Relaxed structures from a DFT study of pyrrole adsorbed on amorphous Si2N2O with 1.7 NH2, 3.4 OH and 3.4 NH per nm²

They can include metastable forms and reference structures, such as a clean host or a free molecule. Learned potentials proposed many of the starting structures, and made any amorphous part.

A slab (C4H29N39O18Si35), relaxed in r2SCAN+rVV10 with the first 43 atoms held:
125
Lattice="10.922 0 0 0.0679 10.7905 0 0 0 33" pbc="T T F"
H 0.708 9.594 5
H 10.115 7.177 5.79
N 0.896 10.101 5.853
H 7.609 5.787 5.981
H 4.85 7.588 6.139
H 3.106 3.447 6.18
H 0.412 4.178 6.151
H 6.426 8.573 6.28
H 3.903 5.499 6.486
H 7.761 3.693 6.649
O 9.733 1.228 6.785
H 4.053 0.94 6.923
N 7.094 8.241 6.956
Si 10.594 10.637 6.956
N 2.712 3.195 7.079
Si 4.576 6.609 7.206
Si 7.427 6.565 7.23
Si 10.137 7.73 7.165
N 9.49 9.339 7.226
N 7.232 0.273 7.261
Si 1.631 9.395 7.302
H 3.095 9.39 7.338
N 7.762 3.068 7.436
Si 1.142 3.917 7.402
H 6.286 0.528 7.525
Si 8.35 1.5 7.583
N 0.922 7.84 7.628
Si 3.59 1.934 7.909
Si 7.85 9.495 7.861
N 6.018 6.035 8.082
N 8.939 6.819 8.06
N 0.775 10.541 8.269
N 3.588 7.161 8.469
O 0.424 2.97 8.571
N 1.164 5.246 8.554
Si 1.85 6.815 8.665
O 4.874 2.335 8.835
O 2.588 1.441 9.069
Si 8.107 3.356 9.133
N 8.503 1.684 9.304
N 9.365 4.446 9.44
Si 9.002 6.091 9.548
Si 0.161 4.258 9.594
Si 1.456 0.443 9.607
N 7.652 9.662 9.618
Si 6.161 5.466 9.729
N 6.686 3.829 9.955
Si 3.833 7.181 10.186
Si 7.765 0.542 10.263
Si 5.564 2.567 10.291
O 10.335 6.609 10.292
N 2.103 7.259 10.346
O 2.447 10.038 10.273
N 7.523 6.31 10.385
O 4.799 5.899 10.5
N 0.423 1.044 10.876
N 6.266 1.114 10.983
O 4.391 8.382 11.137
Si 1.799 8.783 11.065
N 0.129 9.11 11.072
O 4.587 3.371 11.286
N 0.424 4.021 11.319
Si 7.959 9.218 11.332
N 8.799 10.734 11.545
Si 10.421 7.641 11.553
Si 10.468 10.618 11.683
Si 0.828 2.416 11.862
Si 8.003 6.413 12.025
N 8.822 7.916 11.976
N 2.448 2.216 12.312
N 6.639 9.347 12.442
Si 5.927 0.196 12.481
Si 3.67 3.369 12.589
Si 3.976 8.985 12.65
Si 10.75 5.071 12.705
N 8.986 5.156 12.749
N 0.365 6.741 12.701
N 2.304 8.683 12.716
N 4.312 10.683 12.788
O 3.165 4.816 13.094
O 10.885 2.153 13.249
N 6.87 6.448 13.281
O 10.754 10.477 13.306
Si 3.239 1.139 13.432
O 6.598 1.033 13.726
Si 6.446 8.088 13.698
Si 1.372 7.673 13.776
N 4.361 2.431 13.869
O 6.748 3.756 13.905
N 4.76 8.17 13.928
Si 7.72 5.055 13.978
Si 0.331 0.898 14.236
N 0.606 4.572 14.152
H 4.252 7.349 14.259
Si 5.998 2.391 14.408
Si 2.246 5.008 14.462
H 10.81 9.119 14.519
N 2.009 0.744 14.551
H 0.32 3.693 14.555
N 2.356 6.677 14.771
O 0.492 8.467 14.901
O 7.288 8.511 15.037
H 2.252 0.247 15.405
H 3.317 3.367 15.478
H 7.673 7.769 15.518
N 8.29 5.279 15.564
H 9.53 0.904 15.653
O 10.489 0.982 15.658
O 2.823 4.165 15.721
H 9.244 5.596 15.674
H 4.5 9.019 15.672
H 2.258 6.92 15.751
N 6.249 2.297 16.089
H 8.07 4.583 16.262
H 5.932 1.454 16.56
H 5.96 3.094 16.64
N 4.339 9.51 16.552
H 2.21 9.342 16.7
H 6.354 9.982 17.018
C 3.117 9.752 17.121
C 5.32 10.094 17.301
C 3.321 10.516 18.251
C 4.717 10.73 18.367
H 2.485 0.076 18.921
H 5.157 0.48 19.15

A slab (C4H29N39O18Si35), relaxed in r2SCAN+rVV10 with the first 43 atoms held:
125
Lattice="10.922 0 0 0.0679 10.7905 0 0 0 33" pbc="T T F"
H 0.708 9.594 5
H 10.115 7.177 5.79
N 0.896 10.101 5.853
H 7.609 5.787 5.981
H 4.85 7.588 6.139
H 3.106 3.447 6.18
H 0.412 4.178 6.151
H 6.426 8.573 6.28
H 3.903 5.499 6.486
H 7.761 3.693 6.649
O 9.733 1.228 6.785
H 4.053 0.94 6.923
N 7.094 8.241 6.956
Si 10.594 10.637 6.956
N 2.712 3.195 7.079
Si 4.576 6.609 7.206
Si 7.427 6.565 7.23
Si 10.137 7.73 7.165
N 9.49 9.339 7.226
N 7.232 0.273 7.261
Si 1.631 9.395 7.302
H 3.095 9.39 7.338
N 7.762 3.068 7.436
Si 1.142 3.917 7.402
H 6.286 0.528 7.525
Si 8.35 1.5 7.583
N 0.922 7.84 7.628
Si 3.59 1.934 7.909
Si 7.85 9.495 7.861
N 6.018 6.035 8.082
N 8.939 6.819 8.06
N 0.775 10.541 8.269
N 3.588 7.161 8.469
O 0.424 2.97 8.571
N 1.164 5.246 8.554
Si 1.85 6.815 8.665
O 4.874 2.335 8.835
O 2.588 1.441 9.069
Si 8.107 3.356 9.133
N 8.503 1.684 9.304
N 9.365 4.446 9.44
Si 9.002 6.091 9.548
Si 0.161 4.258 9.594
Si 1.456 0.443 9.607
N 7.652 9.661 9.618
Si 6.161 5.466 9.728
N 6.686 3.829 9.955
Si 3.833 7.184 10.188
Si 7.765 0.54 10.262
Si 5.564 2.566 10.292
O 10.334 6.61 10.292
N 2.102 7.26 10.346
O 2.446 10.038 10.273
N 7.523 6.31 10.383
O 4.799 5.901 10.501
N 0.424 1.044 10.878
N 6.266 1.112 10.982
O 4.386 8.386 11.138
Si 1.8 8.783 11.067
N 0.128 9.11 11.074
O 4.59 3.371 11.29
N 0.425 4.022 11.318
Si 7.957 9.215 11.333
N 8.797 10.732 11.546
Si 10.421 7.641 11.553
Si 10.466 10.619 11.683
Si 0.829 2.417 11.861
Si 8.003 6.41 12.021
N 8.821 7.914 11.979
N 2.448 2.223 12.315
N 6.638 9.341 12.446
Si 5.923 0.192 12.478
Si 3.672 3.374 12.594
Si 10.752 5.071 12.703
N 8.987 5.152 12.746
N 0.364 6.74 12.7
N 2.3 8.685 12.719
Si 3.974 8.987 12.656
N 4.307 10.689 12.775
O 3.167 4.821 13.099
O 10.885 2.157 13.249
N 6.866 6.439 13.272
O 10.746 10.482 13.308
Si 3.24 1.141 13.43
O 6.597 1.029 13.721
Si 6.427 8.073 13.692
Si 1.367 7.675 13.777
N 4.362 2.434 13.874
O 6.75 3.755 13.926
N 4.759 8.187 13.931
Si 7.723 5.054 13.975
Si 0.328 0.901 14.236
N 0.604 4.574 14.155
Si 5.998 2.382 14.413
H 4.226 7.431 14.357
N 2.005 0.743 14.546
H 0.329 3.687 14.544
Si 2.246 5.013 14.465
H 10.812 9.129 14.507
N 2.346 6.682 14.782
O 0.481 8.469 14.895
O 7.256 8.445 15.069
H 2.259 0.241 15.391
H 7.758 7.704 15.435
H 3.318 3.369 15.475
N 8.321 5.319 15.547
H 9.305 5.545 15.625
H 9.528 0.939 15.651
O 10.488 0.995 15.659
O 2.82 4.164 15.722
H 2.209 6.917 15.76
H 3.411 9.186 15.983
N 6.254 2.266 16.09
H 8.051 4.69 16.289
H 5.898 9.185 16.26
H 5.991 1.406 16.561
H 5.953 3.043 16.663
C 3.909 9.727 16.771
N 5.269 9.674 16.889
C 3.422 10.513 17.795
C 5.663 10.401 17.977
H 2.383 10.738 17.981
H 6.703 10.461 18.255
C 4.468 0.153 18.558
H 4.448 0.775 19.438

A slab (C4H29N39O18Si35), relaxed in r2SCAN+rVV10 with the first 43 atoms held:
125
Lattice="10.922 0 0 0.0679 10.7905 0 0 0 33" pbc="T T F"
H 0.708 9.594 5
H 10.115 7.177 5.79
N 0.896 10.101 5.853
H 7.609 5.787 5.981
H 4.85 7.588 6.139
H 3.106 3.447 6.18
H 0.412 4.178 6.151
H 6.426 8.573 6.28
H 3.903 5.499 6.486
H 7.761 3.693 6.649
O 9.733 1.228 6.785
H 4.053 0.94 6.923
N 7.094 8.241 6.956
Si 10.594 10.637 6.956
N 2.712 3.195 7.079
Si 4.576 6.609 7.206
Si 7.427 6.565 7.23
Si 10.137 7.73 7.165
N 9.49 9.339 7.226
N 7.232 0.273 7.261
Si 1.631 9.395 7.302
H 3.095 9.39 7.338
N 7.762 3.068 7.436
Si 1.142 3.917 7.402
H 6.286 0.528 7.525
Si 8.35 1.5 7.583
N 0.922 7.84 7.628
Si 3.59 1.934 7.909
Si 7.85 9.495 7.861
N 6.018 6.035 8.082
N 8.939 6.819 8.06
N 0.775 10.541 8.269
N 3.588 7.161 8.469
O 0.424 2.97 8.571
N 1.164 5.246 8.554
Si 1.85 6.815 8.665
O 4.874 2.335 8.835
O 2.588 1.441 9.069
Si 8.107 3.356 9.133
N 8.503 1.684 9.304
N 9.365 4.446 9.44
Si 9.002 6.091 9.548
Si 0.161 4.258 9.594
Si 1.456 0.443 9.607
N 7.652 9.662 9.618
Si 6.161 5.467 9.729
N 6.686 3.829 9.955
Si 3.833 7.182 10.186
Si 7.765 0.542 10.263
Si 5.564 2.567 10.292
O 10.335 6.609 10.291
N 2.103 7.26 10.346
O 2.447 10.039 10.273
N 7.523 6.31 10.386
O 4.799 5.9 10.501
N 0.423 1.044 10.876
N 6.265 1.114 10.983
O 4.39 8.383 11.136
Si 1.798 8.783 11.065
N 0.128 9.11 11.072
O 4.587 3.372 11.286
N 0.424 4.021 11.319
Si 7.958 9.218 11.333
N 8.798 10.734 11.545
Si 10.421 7.641 11.552
Si 10.467 10.619 11.683
Si 0.828 2.416 11.862
Si 8.002 6.413 12.025
N 8.822 7.916 11.976
N 2.448 2.216 12.311
N 6.639 9.347 12.444
Si 5.926 0.197 12.482
Si 3.669 3.37 12.589
Si 3.975 8.985 12.65
Si 10.749 5.07 12.704
N 8.986 5.156 12.75
N 0.365 6.74 12.699
N 2.302 8.683 12.716
N 4.312 10.683 12.79
O 3.164 4.817 13.094
O 10.884 2.154 13.248
N 6.871 6.449 13.283
O 10.753 10.478 13.305
Si 3.238 1.139 13.433
O 6.597 1.035 13.725
Si 6.445 8.089 13.7
Si 1.37 7.672 13.775
N 4.361 2.432 13.869
O 6.749 3.758 13.915
N 4.758 8.167 13.926
Si 7.722 5.058 13.982
Si 0.33 0.899 14.236
N 0.605 4.571 14.152
H 4.253 7.342 14.251
Si 5.997 2.391 14.41
Si 2.244 5.008 14.462
H 10.807 9.12 14.511
N 2.007 0.746 14.55
H 0.318 3.693 14.556
N 2.353 6.677 14.771
O 0.484 8.465 14.896
O 7.281 8.514 15.042
H 2.247 0.246 15.405
H 3.315 3.367 15.479
H 7.676 7.773 15.518
N 8.295 5.286 15.565
H 9.528 0.901 15.652
O 10.487 0.983 15.657
O 2.822 4.166 15.722
H 9.251 5.601 15.671
H 4.449 8.992 15.673
H 2.258 6.92 15.751
N 6.243 2.29 16.091
H 8.075 4.597 16.268
N 4.264 9.485 16.546
H 5.909 1.452 16.557
H 5.964 3.09 16.643
H 2.134 9.292 16.654
H 6.262 9.997 17.042
C 3.027 9.717 17.088
C 5.22 10.098 17.303
C 3.198 10.502 18.209
C 4.588 10.742 18.348
H 2.344 0.061 18.858
H 5.004 0.513 19.131

A slab (C4H29N39O18Si35), relaxed in r2SCAN+rVV10 with the first 43 atoms held:
125
Lattice="10.922 0 0 0.0679 10.7905 0 0 0 33" pbc="T T F"
H 0.708 9.594 5
H 10.115 7.177 5.79
N 0.896 10.101 5.853
H 7.609 5.787 5.981
H 4.85 7.588 6.139
H 3.106 3.447 6.18
H 0.412 4.178 6.151
H 6.426 8.573 6.28
H 3.903 5.499 6.486
H 7.761 3.693 6.649
O 9.733 1.228 6.785
H 4.053 0.94 6.923
N 7.094 8.241 6.956
Si 10.594 10.637 6.956
N 2.712 3.195 7.079
Si 4.576 6.609 7.206
Si 7.427 6.565 7.23
Si 10.137 7.73 7.165
N 9.49 9.339 7.226
N 7.232 0.273 7.261
Si 1.631 9.395 7.302
H 3.095 9.39 7.338
N 7.762 3.068 7.436
Si 1.142 3.917 7.402
H 6.286 0.528 7.525
Si 8.35 1.5 7.583
N 0.922 7.84 7.628
Si 3.59 1.934 7.909
Si 7.85 9.495 7.861
N 6.018 6.035 8.082
N 8.939 6.819 8.06
N 0.775 10.541 8.269
N 3.588 7.161 8.469
O 0.424 2.97 8.571
N 1.164 5.246 8.554
Si 1.85 6.815 8.665
O 4.874 2.335 8.835
O 2.588 1.441 9.069
Si 8.107 3.356 9.133
N 8.503 1.684 9.304
N 9.365 4.446 9.44
Si 9.002 6.091 9.548
Si 0.161 4.258 9.594
Si 1.456 0.442 9.607
N 7.651 9.661 9.618
Si 6.16 5.466 9.728
N 6.686 3.828 9.955
Si 3.833 7.182 10.188
Si 7.764 0.541 10.262
Si 5.564 2.566 10.293
O 10.334 6.61 10.292
N 2.102 7.26 10.346
O 2.447 10.038 10.273
N 7.522 6.311 10.381
O 4.798 5.899 10.5
N 0.426 1.044 10.879
N 6.266 1.112 10.982
O 4.388 8.383 11.14
Si 1.801 8.783 11.067
N 0.13 9.111 11.075
O 4.588 3.369 11.292
N 0.426 4.022 11.318
Si 7.957 9.216 11.333
N 8.796 10.733 11.544
Si 10.422 7.642 11.553
Si 10.466 10.619 11.682
Si 0.83 2.417 11.862
Si 8.003 6.411 12.019
N 8.822 7.915 11.977
N 2.447 2.222 12.321
N 6.639 9.341 12.446
Si 5.923 0.193 12.479
Si 3.673 3.373 12.598
Si 10.753 5.072 12.703
N 8.988 5.154 12.744
N 0.365 6.741 12.7
N 2.302 8.685 12.719
Si 3.976 8.986 12.657
N 4.307 10.689 12.776
O 3.169 4.82 13.102
O 10.883 2.158 13.248
N 6.864 6.438 13.267
O 10.741 10.482 13.308
Si 3.24 1.139 13.434
O 6.598 1.028 13.723
Si 6.43 8.072 13.692
Si 1.369 7.676 13.778
N 4.362 2.432 13.878
O 6.744 3.754 13.903
N 4.763 8.191 13.935
Si 7.719 5.05 13.967
Si 0.322 0.902 14.233
N 0.605 4.575 14.155
Si 6.001 2.384 14.411
H 4.23 7.437 14.366
N 2 0.739 14.545
H 0.33 3.687 14.544
Si 2.246 5.014 14.467
H 10.807 9.126 14.504
N 2.348 6.683 14.782
O 0.48 8.471 14.894
O 7.286 8.433 15.058
H 2.241 0.22 15.381
H 7.772 7.677 15.417
H 3.318 3.37 15.48
N 8.314 5.309 15.542
H 9.3 5.524 15.621
H 9.524 0.95 15.652
O 10.485 0.998 15.658
O 2.818 4.164 15.725
H 2.222 6.925 15.759
H 3.718 9.43 15.929
N 6.278 2.289 16.084
H 8.037 4.676 16.278
H 6.162 9.285 16.34
H 6.055 1.428 16.571
H 5.962 3.062 16.655
C 4.189 9.935 16.757
N 5.534 9.796 16.955
C 3.687 10.727 17.769
H 2.587 0.221 17.902
C 5.904 10.478 18.081
H 6.928 10.48 18.417
C 4.709 0.283 18.608
H 4.672 0.888 19.499
